Relaxed point defects in OGeSr3 (Pnma)

Each is one defect in a periodic cell, named by the atoms that it adds and removes. Nearby atoms may have rearranged, and its site needn't be the most stable one. Unless it was free, the lattice is the bulk crystal's, which may come from another functional.

One interstitial Ge atom (Ge13O12Sr36, charge -2), loosely relaxed in r2SCAN:
61
Lattice="7.1478 0 -7.1357 0 -10.1087 0 -7.1478 0 -14.2713" pbc="T T T"
Sr -2.001 -4.873 -19.368
Sr -2.004 -0.184 -19.37
Sr 0.172 -7.587 -18.249
Ge -3.45 -7.582 -17.853
O 0.012 -4.99 -17.913
O 0.001 -0.076 -17.914
Sr -0.127 -2.533 -17.402
Sr 2.136 -10.031 -16.412
Sr 2.131 -5.141 -16.408
Sr -5.096 -9.926 -16.293
Sr -5.109 -5.251 -16.291
Sr -1.465 -9.605 -15.752
Sr -1.458 -5.533 -15.727
Ge 0.888 -7.597 -15.168
Sr -3.34 -2.535 -14.693
O -3.663 -4.998 -14.287
O -3.641 -0.061 -14.284
Ge -0.082 -2.53 -14.187
Sr 3.151 -2.523 -14.149
Sr -3.87 -7.584 -13.858
Ge -0.879 -7.562 -13.382
Sr 1.483 -9.611 -12.801
Sr 1.458 -5.538 -12.805
Sr -5.61 -4.642 -12.749
Sr -5.592 -0.415 -12.733
Sr -2.043 -4.9 -12.235
Sr -2.038 -0.176 -12.238
Sr 0.413 -2.529 -10.902
Ge 3.644 -7.58 -10.769
Ge -3.556 -7.594 -10.688
Ge -3.639 -2.523 -10.658
O 0.017 -4.993 -10.612
Ge 3.628 -2.523 -10.629
O 0.014 -0.051 -10.634
Sr -0.392 -7.579 -10.404
Sr 2.019 -9.922 -9.178
Sr 2.016 -5.261 -9.163
Sr 5.582 -9.978 -8.699
Sr 5.578 -5.182 -8.699
Sr -1.545 -4.651 -8.682
Sr -1.549 -0.406 -8.694
Sr -3.178 -7.58 -7.275
Sr 3.554 -2.527 -7.334
Ge 6.976 -2.518 -7.18
O 3.574 -10.095 -7.139
Ge 0.136 -7.578 -7.132
O 3.572 -5.068 -7.136
O -3.512 -4.991 -7.146
O -3.504 -0.059 -7.139
Ge 0.047 -2.522 -7.028
Sr 3.605 -7.582 -6.881
Sr 1.572 -4.943 -5.561
Sr 1.574 -0.107 -5.565
Sr -2.058 -4.886 -5.135
Sr -2.046 -0.174 -5.132
Sr -0.103 -7.577 -3.788
O 0.003 -10.093 -3.569
O -0.003 -5.061 -3.571
Ge 3.455 -2.527 -3.64
Sr 0.064 -2.523 -3.356
Ge 0.025 -7.585 -0.099

One interstitial Ge atom (Ge13O12Sr36, charge +1, atomic moments summing to 0.4 μB), loosely relaxed in r2SCAN:
61
Lattice="7.1478 0 -7.1357 0 -10.1087 0 -7.1478 0 -14.2713" pbc="T T T"
Sr 0.3 -2.558 -18.051
Sr -0.425 -7.608 -17.77
O -0.056 -5.085 -17.847
O -0.043 -0.026 -17.841
Ge -3.681 -2.558 -17.709
Sr 2.018 -9.87 -16.274
Sr 1.989 -5.338 -16.261
Sr -1.671 -4.788 -15.857
Sr -1.634 -0.304 -15.835
Ge 0.968 -2.551 -14.907
Ge 0.055 -7.597 -14.371
O -3.672 -10.082 -14.257
Sr -3.269 -7.61 -14.327
O -3.678 -5.132 -14.256
Sr -4.092 -2.546 -14.245
Sr 3.461 -7.609 -13.85
Ge -1.016 -2.548 -13.688
Sr -5.645 -9.813 -12.705
Sr -5.636 -5.399 -12.689
Sr 1.59 -4.744 -12.709
Sr 1.599 -0.369 -12.709
Sr -2.143 -5.028 -12.188
Sr -2.157 -0.087 -12.156
Sr 0.091 -7.613 -11.14
Ge -3.529 -7.594 -10.763
Ge 3.423 -2.549 -10.767
Ge 3.649 -7.603 -10.662
O -0.028 -5.109 -10.715
Ge -3.628 -2.549 -10.71
O -0.021 -0.005 -10.716
Sr -0.105 -2.555 -10.326
Sr 1.965 -9.913 -9.137
Sr 1.94 -5.309 -9.118
Sr 5.521 -9.916 -8.717
Sr -1.553 -9.744 -8.696
Sr -1.571 -5.475 -8.704
Sr 5.505 -5.308 -8.736
Sr -3.195 -2.554 -7.518
Sr 3.544 -2.554 -7.503
Ge 7.074 -7.609 -7.159
O -3.506 -10.083 -7.135
Ge 0.127 -7.603 -7.119
O -3.516 -5.132 -7.137
O 3.543 -5.065 -7.141
Ge -0.017 -2.548 -7.124
Ge 6.968 -2.545 -7.071
O 3.542 -0.042 -7.137
Sr 3.514 -7.608 -6.827
Sr 1.564 -0.237 -5.557
Sr 1.581 -4.865 -5.541
Sr 5.125 -4.822 -5.17
Sr -1.998 -4.875 -5.141
Sr 5.102 -0.267 -5.131
Sr -2.009 -0.227 -5.115
Sr -0.056 -7.605 -3.883
Ge 3.541 -7.608 -3.573
O -0.032 -5.068 -3.563
O -0.027 -0.031 -3.559
Sr 0.026 -2.549 -3.228
Sr 1.964 -9.891 -1.996
Sr 1.935 -5.33 -1.972

One interstitial Ge atom (Ge13O12Sr36, charge -1, atomic moments summing to 0.4 μB), loosely relaxed in r2SCAN:
61
Lattice="7.1478 0 -7.1357 0 -10.1087 0 -7.1478 0 -14.2713" pbc="T T T"
Sr -1.989 -4.853 -19.388
Sr -1.999 -0.212 -19.389
Sr 0.151 -7.59 -18.284
O 0.009 -5.008 -17.883
O 0.001 -0.067 -17.905
Ge -3.436 -7.582 -17.837
Sr -0.131 -2.53 -17.402
Sr 2.131 -10.022 -16.403
Sr 2.107 -5.162 -16.375
Sr -5.113 -9.907 -16.292
Sr -1.512 -9.634 -15.805
Sr -1.541 -5.526 -15.797
Ge 0.859 -7.628 -15.133
Sr -3.362 -2.526 -14.679
O -3.647 -5.006 -14.288
O -3.625 -0.034 -14.282
Ge -0.089 -2.54 -14.181
Sr 3.143 -2.527 -14.146
Sr -3.901 -7.575 -13.867
Ge -0.836 -7.518 -13.424
Sr 1.541 -9.645 -12.755
Sr 1.529 -5.517 -12.729
Sr -5.593 -4.644 -12.727
Sr -5.599 -0.416 -12.739
Sr -2.01 -0.162 -12.265
Sr -2.027 -4.883 -12.244
Sr 0.412 -2.527 -10.897
Ge 3.626 -7.578 -10.801
Ge -3.553 -7.588 -10.698
Ge -3.638 -2.529 -10.664
O 0.014 -0.028 -10.653
O 0.02 -5.004 -10.624
Ge 3.612 -2.521 -10.646
Sr -0.395 -7.575 -10.374
Sr 2.018 -9.906 -9.158
Sr 2.003 -5.261 -9.129
Sr 5.583 -9.989 -8.701
Sr 5.566 -5.173 -8.711
Sr -1.562 -4.655 -8.695
Sr -1.546 -0.392 -8.691
Sr -3.13 -7.589 -7.275
Sr 3.533 -2.526 -7.349
Ge 6.983 -2.533 -7.182
O 3.577 -10.097 -7.139
Ge 0.146 -7.579 -7.132
O 3.577 -5.065 -7.132
O -3.53 -5.008 -7.141
O -3.511 -0.057 -7.132
Ge 0.042 -2.528 -7.031
Sr 3.621 -7.583 -6.873
Sr 1.581 -4.957 -5.555
Sr 1.571 -0.093 -5.571
Sr -2.024 -4.853 -5.144
Sr -2.016 -0.209 -5.136
Sr -0.117 -7.582 -3.782
O 0.006 -10.099 -3.57
O -0.001 -5.063 -3.57
Ge 3.465 -2.529 -3.621
Sr 0.083 -2.526 -3.355
Sr 2.009 -5.257 -2.005
Ge 0.016 -7.579 -0.107

One interstitial Sr atom (Ge12O12Sr37, charge +2), relaxed in r2SCAN:
61
Lattice="7.1478 0 -7.1357 0 -10.1087 0 -7.1478 0 -14.2713" pbc="T T T"
Sr -1.974 -4.935 -19.43
Sr 0.142 -7.587 -18.143
O 0.032 -5.04 -17.856
O 0.039 -0.017 -17.855
Ge -3.34 -7.579 -17.778
Sr -0.083 -2.526 -17.67
Sr 2.017 -10.089 -16.228
Sr 2.005 -5.095 -16.213
Sr -1.544 -9.883 -15.862
Sr -1.557 -5.273 -15.872
Sr -4.471 -2.531 -15.297
Ge 0.388 -2.509 -14.548
Ge -6.894 -7.58 -14.285
O -3.503 -4.747 -14.282
O -3.488 -0.313 -14.281
O 3.568 -10.081 -14.218
O 3.562 -5.08 -14.217
Sr -3.672 -7.578 -14.056
Ge -0.049 -7.565 -14.077
Sr 3.289 -7.581 -13.942
Sr -2.325 -2.533 -13.456
Sr -5.485 -4.771 -12.654
Sr -5.497 -0.274 -12.675
Sr 1.572 -4.685 -12.635
Sr 1.584 -0.36 -12.638
Sr -1.911 -9.768 -12.091
Sr -1.903 -5.405 -12.097
Sr 0.449 -7.584 -10.759
Ge -3.509 -2.527 -10.653
Ge 3.478 -2.524 -10.702
O 0.024 -10.083 -10.62
Ge -3.599 -7.577 -10.642
Ge 3.707 -7.582 -10.63
O 0.022 -5.081 -10.613
Sr -0.149 -2.525 -10.246
Sr 2.061 -10.071 -9.086
Sr 2.047 -5.101 -9.076
Sr 5.604 -9.783 -8.665
Sr 5.59 -5.385 -8.674
Sr -1.559 -9.769 -8.6
Sr -1.565 -5.388 -8.605
Sr -3.374 -2.528 -7.378
Sr 3.744 -2.53 -7.382
Ge 0.17 -7.574 -7.164
O 3.601 -10.088 -7.117
O 3.601 -5.074 -7.115
Ge -0.119 -2.533 -7.081
Ge 6.957 -2.532 -7.113
Sr 3.364 -7.58 -6.813
Sr 1.566 -0.329 -5.565
Sr 1.578 -4.724 -5.545
Sr 5.161 -0.114 -5.154
Sr -2.057 -4.907 -5.104
Sr -2.056 -0.146 -5.101
Sr -0.129 -7.583 -4.053
Ge 3.447 -2.516 -3.869
O -0.016 -10.071 -3.58
O -0.021 -5.092 -3.573
Sr -0.223 -2.524 -3.321
Sr 1.95 -9.687 -2.123
Sr 1.929 -5.49 -2.105

One interstitial Sr atom (Ge12O12Sr37, charge +1, atomic moments summing to 0.3 μB), relaxed in r2SCAN:
61
Lattice="7.1478 0 -7.1357 0 -10.1087 0 -7.1478 0 -14.2713" pbc="T T T"
Sr -1.945 -5.038 -19.438
Sr -1.957 -0.02 -19.439
Sr 0.256 -7.583 -18.129
Ge -3.383 -7.588 -17.784
O 0.033 -5.034 -17.846
O 0.041 -0.017 -17.839
Sr -0.242 -2.522 -17.629
Sr 2.013 -5.006 -16.232
Sr 2.021 -0.055 -16.243
Sr -1.55 -9.839 -15.836
Sr -1.552 -5.32 -15.835
Sr -4.296 -2.584 -15.486
Ge 0.325 -2.523 -14.467
Ge -6.949 -7.583 -14.258
O -3.515 -4.832 -14.29
O -3.504 -0.195 -14.264
O 3.557 -10.084 -14.209
O 3.554 -5.077 -14.207
Sr -3.743 -7.593 -14.004
Ge -0.05 -7.571 -14.042
Sr 3.243 -7.579 -14.002
Sr -2.442 -2.485 -13.412
Sr -5.481 -4.646 -12.681
Sr -5.498 -0.401 -12.698
Sr 1.575 -4.695 -12.619
Sr 1.571 -0.349 -12.629
Sr -1.89 -9.722 -12.098
Sr -1.888 -5.403 -12.123
Sr 0.47 -7.577 -10.704
Ge 3.494 -2.523 -10.715
O 0.024 -10.078 -10.603
Ge -3.566 -7.571 -10.581
Ge 3.707 -7.582 -10.629
O 0.02 -5.073 -10.605
Ge -3.483 -2.53 -10.552
Sr -0.198 -2.523 -10.27
Sr 2.035 -5.023 -9.063
Sr 2.049 -0.035 -9.078
Sr 5.59 -9.773 -8.695
Sr 5.577 -5.398 -8.704
Sr -1.576 -9.776 -8.602
Sr -1.589 -5.379 -8.62
Sr -3.376 -2.529 -7.307
Sr 3.848 -2.529 -7.35
Ge 0.156 -7.565 -7.175
Ge 7.025 -2.524 -7.22
O 3.613 -10.082 -7.135
O 3.613 -5.079 -7.129
Ge -0.115 -2.533 -7.091
Sr 3.336 -7.58 -6.869
Sr 1.592 -0.349 -5.555
Sr 1.604 -4.706 -5.533
Sr -2.043 -4.951 -5.113
Sr -2.051 -0.113 -5.105
Sr -0.078 -7.592 -4.068
Ge 3.481 -2.513 -4.023
O -0.01 -10.069 -3.586
O -0.017 -5.11 -3.583
Sr -0.236 -2.531 -3.329
Sr 1.93 -9.709 -2.068
Sr 1.896 -5.519 -2.058

O in place of one Ge atom (Ge11O13Sr36, charge +2), relaxed in r2SCAN:
60
Lattice="7.1478 0 -7.1357 0 -10.1087 0 -7.1478 0 -14.2713" pbc="T T T"
Sr -2.067 -0.259 -19.298
Sr -0.004 -7.543 -18.336
O 0.05 -10.035 -17.771
O 0.015 -5.016 -17.849
Ge -3.291 -7.535 -17.706
Sr -0.009 -2.441 -17.476
Sr 2.18 -9.954 -16.433
Sr -5.069 -9.795 -16.338
Sr 1.988 -5.091 -16.273
Sr -1.808 -5.11 -16.098
Sr -1.399 -9.721 -15.578
Sr -3.578 -2.46 -14.695
O -3.581 -10.078 -14.282
O 3.542 -10.068 -14.312
Ge -7.032 -7.523 -14.341
O -3.563 -5.034 -14.268
Ge -0.09 -2.744 -14.277
Sr -3.715 -7.554 -13.861
O -0.451 -8.903 -13.5
Sr -5.627 -0.272 -12.774
Sr 1.435 -0.271 -12.826
Sr -5.516 -4.689 -12.666
Sr 1.827 -4.652 -12.492
Sr -1.954 -4.607 -12.338
Sr -2 -0.279 -12.25
Sr -0.124 -7.668 -11.38
Ge 3.642 -7.529 -10.813
O 0.003 -5.085 -10.787
Ge -3.744 -2.523 -10.727
Ge 3.475 -2.547 -10.72
Ge -3.51 -7.529 -10.638
O 0.027 -0.016 -10.648
Sr 0.148 -2.505 -10.263
Sr 2.057 -9.748 -9.198
Sr 1.882 -5.463 -9.047
Sr -1.603 -5.362 -8.857
Sr 5.43 -5.311 -8.842
Sr -1.453 -9.831 -8.671
Sr 5.625 -9.854 -8.624
Sr -3.434 -2.494 -7.504
Sr 3.57 -2.5 -7.544
O -3.561 -5.053 -7.173
O 3.571 -10.075 -7.102
Ge 0.119 -7.551 -7.114
O 3.557 -5.064 -7.149
Ge -0.118 -2.544 -7.111
Ge 6.998 -2.512 -7.117
Sr -3.359 -7.567 -6.83
Sr 3.55 -7.577 -6.656
Sr 1.498 -0.281 -5.625
Sr 1.664 -4.744 -5.488
Sr -1.84 -4.727 -5.268
Sr 5.266 -4.72 -5.313
Sr -2.076 -0.279 -5.069
Sr -0.107 -7.586 -3.934
O -0.006 -10.094 -3.565
O -0.003 -5.047 -3.573
Ge 3.457 -2.59 -3.589
Sr 0.063 -2.498 -3.168
Sr 1.866 -5.353 -1.924

O in place of one Ge atom (Ge11O13Sr36, charge +1, atomic moments summing to 0.2 μB), loosely relaxed in r2SCAN:
60
Lattice="7.1478 0 -7.1357 0 -10.1087 0 -7.1478 0 -14.2713" pbc="T T T"
Sr -2.057 -0.251 -19.284
Sr -0.013 -7.543 -18.333
O 0.012 -5.011 -17.865
O 0.055 -10.036 -17.791
Ge -3.331 -7.529 -17.753
Sr 0.01 -2.446 -17.452
Sr 2.179 -9.911 -16.437
Sr -5.044 -9.781 -16.339
Sr 1.981 -5.169 -16.264
Sr -1.733 -5.184 -16.038
Sr -1.36 -9.673 -15.534
Sr -3.526 -2.464 -14.731
O -3.586 -10.084 -14.281
O 3.543 -10.065 -14.307
Ge -7.025 -7.525 -14.347
O -3.553 -5.031 -14.269
Ge -0.124 -2.687 -14.287
Sr 3.722 -7.559 -13.935
Sr -3.721 -7.565 -13.848
O -0.489 -9.026 -13.421
Sr -5.628 -0.293 -12.774
Sr 1.421 -0.307 -12.807
Sr -5.52 -4.674 -12.676
Sr 1.771 -4.637 -12.549
Sr -1.961 -4.59 -12.318
Sr -2.02 -0.319 -12.216
Sr -0.127 -7.675 -11.433
Ge 3.671 -7.533 -10.782
O 0.01 -5.061 -10.78
Ge -3.447 -7.534 -10.682
Ge -3.763 -2.531 -10.73
Ge 3.459 -2.543 -10.723
O 0.033 -0.027 -10.611
Sr 0.135 -2.504 -10.244
Sr 2.059 -9.742 -9.198
Sr 1.903 -5.45 -9.08
Sr -1.599 -5.377 -8.854
Sr 5.458 -5.285 -8.827
Sr -1.464 -9.795 -8.668
Sr 5.623 -9.852 -8.645
Sr -3.454 -2.494 -7.541
Sr 3.571 -2.502 -7.545
O 3.564 -5.06 -7.155
O -3.548 -5.042 -7.171
O 3.584 -10.078 -7.108
Ge 0.127 -7.544 -7.125
Ge -0.136 -2.524 -7.091
Ge 6.983 -2.506 -7.124
Sr 3.552 -7.575 -6.681
Sr 1.514 -0.259 -5.626
Sr 1.647 -4.758 -5.517
Sr 5.241 -4.712 -5.272
Sr -1.866 -4.727 -5.244
Sr -2.076 -0.275 -5.073
Sr -0.112 -7.587 -3.943
O 0.004 -10.095 -3.569
O 0.009 -5.048 -3.574
Ge 3.426 -2.566 -3.621
Sr 0.07 -2.503 -3.176
Sr 1.91 -5.334 -1.933

O in place of one Sr atom (Ge12O13Sr35, charge -4), loosely relaxed in r2SCAN:
60
Lattice="7.1478 0 -7.1357 0 -10.1087 0 -7.1478 0 -14.2713" pbc="T T T"
Sr -1.836 -4.991 -19.409
Sr -2.061 -9.864 -19.302
O -0.104 -0.046 -18.085
O 0.015 -4.826 -17.776
Sr 0.266 -2.341 -17.316
Sr 1.517 -8.955 -16.781
Sr 1.911 -5.37 -16.277
Sr -1.605 -5.312 -15.969
Sr -1.311 -10.099 -15.714
O 1.171 -0.731 -15.544
Sr 3.063 -2.131 -15.012
Sr -3.583 -2.593 -14.502
O -3.58 -10.105 -14.301
O -3.652 -5.15 -14.327
O 3.516 -5.008 -14.327
Ge 0.025 -7.439 -14.195
Sr -3.584 -7.622 -14.018
Ge -0.434 -2.805 -13.983
Sr 3.625 -7.526 -13.84
Sr 1.366 -0.144 -13.195
Sr -5.784 -0.195 -12.886
Sr 1.604 -4.758 -12.702
Sr -5.587 -4.986 -12.581
Sr -1.945 -5.01 -12.381
Sr -2.168 -0.207 -12.179
Sr 0.088 -7.567 -10.957
Ge -3.668 -2.69 -10.895
O -0.055 -10.09 -10.748
Ge -3.216 -7.461 -10.732
O 0.034 -5.017 -10.683
Ge 3.639 -7.518 -10.623
Sr -0.087 -2.485 -10.61
Ge 3.502 -2.538 -10.614
Sr 2.005 -10.049 -9.283
Sr 1.896 -5.038 -9.058
Sr 5.459 -5.221 -8.852
Sr 5.565 -9.812 -8.752
Sr -1.714 -5.118 -8.83
Sr -1.623 -9.774 -8.706
Sr 3.794 -2.449 -7.26
O 3.543 -10.029 -7.201
Ge 0.055 -7.457 -7.212
Ge 7.08 -2.61 -7.214
Ge -0.072 -2.469 -7.207
O 3.592 -4.984 -7.134
O -3.427 -9.955 -7.026
Sr 3.378 -7.508 -7.012
Sr 1.53 -0.159 -5.648
Sr 1.676 -4.761 -5.48
Sr -1.964 -4.55 -5.357
Sr -2.078 -0.349 -5.13
Sr -0.11 -7.519 -3.968
Ge 3.39 -7.439 -3.702
O -0.063 -4.965 -3.657
O -0.016 -10.08 -3.618
Ge 3.437 -2.449 -3.649
Sr 0.086 -2.477 -3.232
Sr 2.075 -9.84 -2.106
Sr 1.851 -5.284 -1.913
Ge 0.068 -7.555 -0.153

O in place of one Sr atom (Ge12O13Sr35, charge -3, atomic moments summing to 0.5 μB), loosely relaxed in r2SCAN:
60
Lattice="7.1478 0 -7.1357 0 -10.1087 0 -7.1478 0 -14.2713" pbc="T T T"
Sr -1.776 -5.044 -19.524
Sr -1.992 -9.796 -19.289
O -0.035 -0.021 -17.998
O -0.007 -4.844 -17.795
Sr 0.18 -2.391 -17.387
Sr 1.792 -9.307 -16.607
Sr 1.789 -5.499 -16.235
Sr -1.712 -5.407 -16.102
Sr -1.323 -10.028 -15.747
O 0.992 -1.01 -15.358
Sr 3.064 -2.278 -14.911
Sr -3.634 -2.542 -14.577
O 3.485 -4.985 -14.35
O -3.583 -10.074 -14.316
O -3.622 -5.107 -14.33
Ge 0.036 -7.472 -14.204
Sr -3.587 -7.6 -14.015
Ge -0.354 -2.717 -14.029
Sr 3.667 -7.515 -13.862
Sr 1.395 -0.133 -13.056
Sr -5.773 -0.116 -12.857
Sr 1.686 -4.811 -12.608
Sr -5.528 -4.987 -12.532
Sr -1.916 -4.959 -12.442
Sr -2.15 -0.182 -12.215
Sr 0.053 -7.547 -10.925
Ge -3.649 -2.606 -10.861
O -0.034 -10.079 -10.761
Ge -3.269 -7.443 -10.762
Ge 3.607 -7.505 -10.663
O 0.013 -4.986 -10.706
Ge 3.492 -2.526 -10.662
Sr -0.071 -2.464 -10.562
Sr 2.021 -10.019 -9.271
Sr 1.822 -5.017 -8.983
Sr 5.392 -5.226 -8.923
Sr -1.787 -5.119 -8.902
Sr 5.572 -9.769 -8.751
Sr -1.598 -9.827 -8.713
Sr 3.832 -2.423 -7.251
O 3.557 -10.01 -7.196
Ge 0.019 -7.454 -7.228
O 3.583 -4.969 -7.151
Ge 7.11 -2.592 -7.195
Ge -0.067 -2.457 -7.206
O -3.511 -9.965 -7.134
Sr 3.355 -7.499 -7.013
Sr 1.552 -0.164 -5.633
Sr 1.747 -4.728 -5.41
Sr -1.897 -4.557 -5.413
Sr -2.08 -0.322 -5.183
Sr -0.101 -7.501 -4.002
Ge 3.384 -7.416 -3.705
O -0.064 -4.941 -3.659
Ge 3.486 -2.422 -3.656
O -0.036 -10.056 -3.636
Sr 0.077 -2.444 -3.229
Sr 2.063 -9.801 -2.116
Sr 1.786 -5.284 -1.867
Ge 0.047 -7.515 -0.152

Ge in place of one O atom (Ge13O11Sr36, charge -2), relaxed in r2SCAN:
60
Lattice="7.1478 0 -7.1357 0 -10.1087 0 -7.1478 0 -14.2713" pbc="T T T"
Sr -0.257 -7.427 -18.669
O 0.002 -5.055 -17.841
Ge 0.006 -0.002 -17.844
Sr 0.263 -2.684 -17.014
Sr 2.315 -9.613 -16.325
Sr 2.016 -5.532 -16.268
Sr -1.631 -5.527 -15.88
Sr -1.478 -9.518 -15.519
Sr -3.306 -2.524 -14.798
O -3.573 -5.055 -14.271
O -3.57 -0.001 -14.273
Ge 0.299 -7.408 -14.137
Ge -0.196 -2.545 -13.962
Sr 3.604 -7.561 -13.78
Sr -3.839 -7.586 -13.749
Sr -5.67 -0.589 -13.039
Sr 1.63 -4.761 -12.656
Sr -5.517 -4.58 -12.662
Sr 1.543 -0.256 -12.743
Sr -1.901 -4.843 -12.327
Sr -2.099 -0.326 -12.149
Sr -0.011 -7.584 -11.044
Ge 3.412 -2.524 -10.779
Ge -3.173 -7.475 -10.656
O 0.065 -5.059 -10.661
O 0.005 -0.007 -10.689
Ge 3.737 -7.585 -10.634
Ge -3.592 -2.665 -10.647
Sr 0.032 -2.542 -10.361
Sr 2.05 -9.831 -9.208
Sr 1.962 -5.381 -9.102
Sr 5.518 -5.358 -8.756
Sr 5.607 -9.847 -8.672
Sr -1.592 -5.304 -8.745
Sr -1.47 -9.832 -8.633
Sr 3.544 -2.558 -7.628
Sr -3.496 -2.531 -7.512
Ge 6.847 -2.703 -7.279
Ge 0.16 -7.57 -7.157
O 3.545 -5.051 -7.155
O 3.5 -0.024 -7.213
O -3.496 -10.095 -7.064
O -3.542 -5.066 -7.119
Ge -0.159 -2.543 -7.123
Sr 3.496 -7.587 -6.777
Sr 1.473 -0.28 -5.646
Sr 1.597 -4.808 -5.528
Sr -1.959 -4.746 -5.172
Sr 5.135 -4.574 -5.143
Sr 4.841 -0.508 -5.088
Sr -2.044 -0.266 -5.068
Sr -0.04 -7.57 -3.923
O -0.001 -10.104 -3.587
Ge 3.594 -7.449 -3.636
O -0.061 -5.054 -3.613
Ge 3.183 -2.633 -3.617
Sr 0.026 -2.528 -3.237
Sr 2.101 -9.791 -2.127
Sr 1.906 -5.266 -1.948
Ge 0.201 -7.569 -0.314

Ge in place of one O atom (Ge13O11Sr36, charge -1, atomic moments summing to 0.5 μB), relaxed in r2SCAN:
60
Lattice="7.1478 0 -7.1357 0 -10.1087 0 -7.1478 0 -14.2713" pbc="T T T"
Sr -0.164 -7.401 -18.662
Ge -3.427 -7.526 -17.871
O 0.002 -5.056 -17.842
Ge 0.006 -0.002 -17.843
Sr 0.166 -2.711 -17.022
Sr 2.303 -9.574 -16.264
Sr 2.02 -5.511 -16.259
Sr -1.619 -5.549 -15.87
Sr -1.474 -9.572 -15.474
Sr -3.324 -2.54 -14.791
O -3.572 -5.056 -14.274
O -3.571 -0.001 -14.274
Ge 0.307 -7.425 -14.152
Ge -0.212 -2.538 -13.966
Sr -3.82 -7.571 -13.756
Sr 3.613 -7.544 -13.755
Sr -5.671 -0.542 -13.078
Sr 1.619 -4.753 -12.664
Sr -5.526 -4.564 -12.677
Sr 1.541 -0.257 -12.728
Sr -1.929 -4.811 -12.303
Sr -2.106 -0.311 -12.138
Sr -0.039 -7.581 -11.063
Ge 3.4 -2.523 -10.786
Ge -3.202 -7.463 -10.657
O 0.044 -5.051 -10.666
Ge -3.717 -2.587 -10.677
O -0.004 0.001 -10.682
Ge 3.755 -7.59 -10.625
Sr 0.06 -2.533 -10.352
Sr 2.045 -9.817 -9.203
Sr 1.969 -5.393 -9.116
Sr 5.608 -9.855 -8.684
Sr 5.532 -5.361 -8.748
Sr -1.578 -5.315 -8.726
Sr -1.458 -9.828 -8.614
Sr 3.537 -2.568 -7.657
Sr -3.517 -2.52 -7.516
Ge 6.842 -2.689 -7.26
O 3.546 -5.062 -7.155
O 3.501 -0.032 -7.212
O -3.499 -10.08 -7.064
Ge 0.173 -7.565 -7.147
O -3.544 -5.05 -7.123
Ge -0.17 -2.548 -7.133
Sr 3.522 -7.592 -6.763
Sr 1.46 -0.287 -5.662
Sr 1.58 -4.797 -5.55
Sr -1.966 -4.72 -5.162
Sr 5.131 -4.602 -5.155
Sr 4.85 -0.538 -5.149
Sr -2.041 -0.296 -5.075
Sr -0.057 -7.578 -3.927
O -0.042 -5.06 -3.611
Ge 3.208 -2.648 -3.618
O 0.006 -0.003 -3.594
Sr 0.045 -2.53 -3.216
Sr 2.109 -9.802 -2.141
Sr 1.932 -5.302 -1.975
Ge 0.215 -7.575 -0.31

Ge in place of one Sr atom (Ge13O12Sr35, charge -2), loosely relaxed in r2SCAN:
60
Lattice="7.1478 0 -7.1357 0 -10.1087 0 -7.1478 0 -14.2713" pbc="T T T"
Sr -1.913 -4.843 -19.374
Sr 0.285 -7.805 -17.98
O -0.396 -0.034 -17.983
Ge -3.478 -7.554 -17.776
O 0.047 -5.068 -17.804
Sr 0.293 -2.271 -17.377
Sr -5.086 -9.845 -16.297
Sr 1.954 -5.216 -16.227
Sr -1.606 -5.297 -15.917
Sr -1.423 -9.825 -15.768
Sr -3.502 -2.531 -14.612
O -3.564 -10.106 -14.272
O -3.603 -5.07 -14.278
O 3.541 -5.04 -14.315
Sr 3.317 -7.757 -14.154
Ge -7.01 -7.551 -14.23
Ge -0.002 -7.45 -14.184
Ge -0.186 -2.626 -14.201
Sr -3.61 -7.592 -13.944
O 3.711 -0.012 -13.848
Sr -5.729 -0.29 -12.755
Sr 1.487 -0.261 -12.847
Sr -5.616 -4.793 -12.698
Sr 1.636 -4.788 -12.679
Sr -1.904 -4.891 -12.368
Sr -2.032 -0.225 -12.231
Sr 0.047 -7.59 -11.002
Ge -3.65 -2.628 -10.955
Ge 3.699 -7.558 -10.664
O -0.002 -5.065 -10.663
O 0.013 -0.007 -10.692
Ge -3.348 -7.635 -10.612
Ge 3.389 -2.609 -10.637
Sr 0.024 -2.53 -10.361
Ge -4.325 -10.106 -9.923
Sr 2.041 -9.873 -9.186
Sr 1.955 -5.308 -9.063
Sr 5.503 -5.354 -8.741
Sr -1.593 -5.296 -8.665
Sr 5.615 -9.803 -8.589
Sr -1.516 -9.802 -8.548
Sr -3.634 -2.234 -7.704
Sr 3.653 -2.549 -7.465
Ge 0.184 -7.524 -7.152
O 3.503 -0.001 -7.153
O 3.575 -5.067 -7.094
Ge 6.956 -2.58 -7.12
Ge -0.178 -2.55 -7.124
Sr 3.478 -7.577 -6.716
Sr 1.458 -0.289 -5.598
Sr 1.596 -4.76 -5.501
Sr -2.04 -4.796 -5.214
Sr 4.91 -0.276 -5.048
Sr -2.094 -0.311 -4.884
Sr -0.091 -7.584 -3.969
O -0.042 -5.071 -3.568
Ge 3.324 -2.595 -3.584
O 0.02 -10.102 -3.489
Sr 0.029 -2.549 -3.147
Sr 1.938 -5.332 -1.95
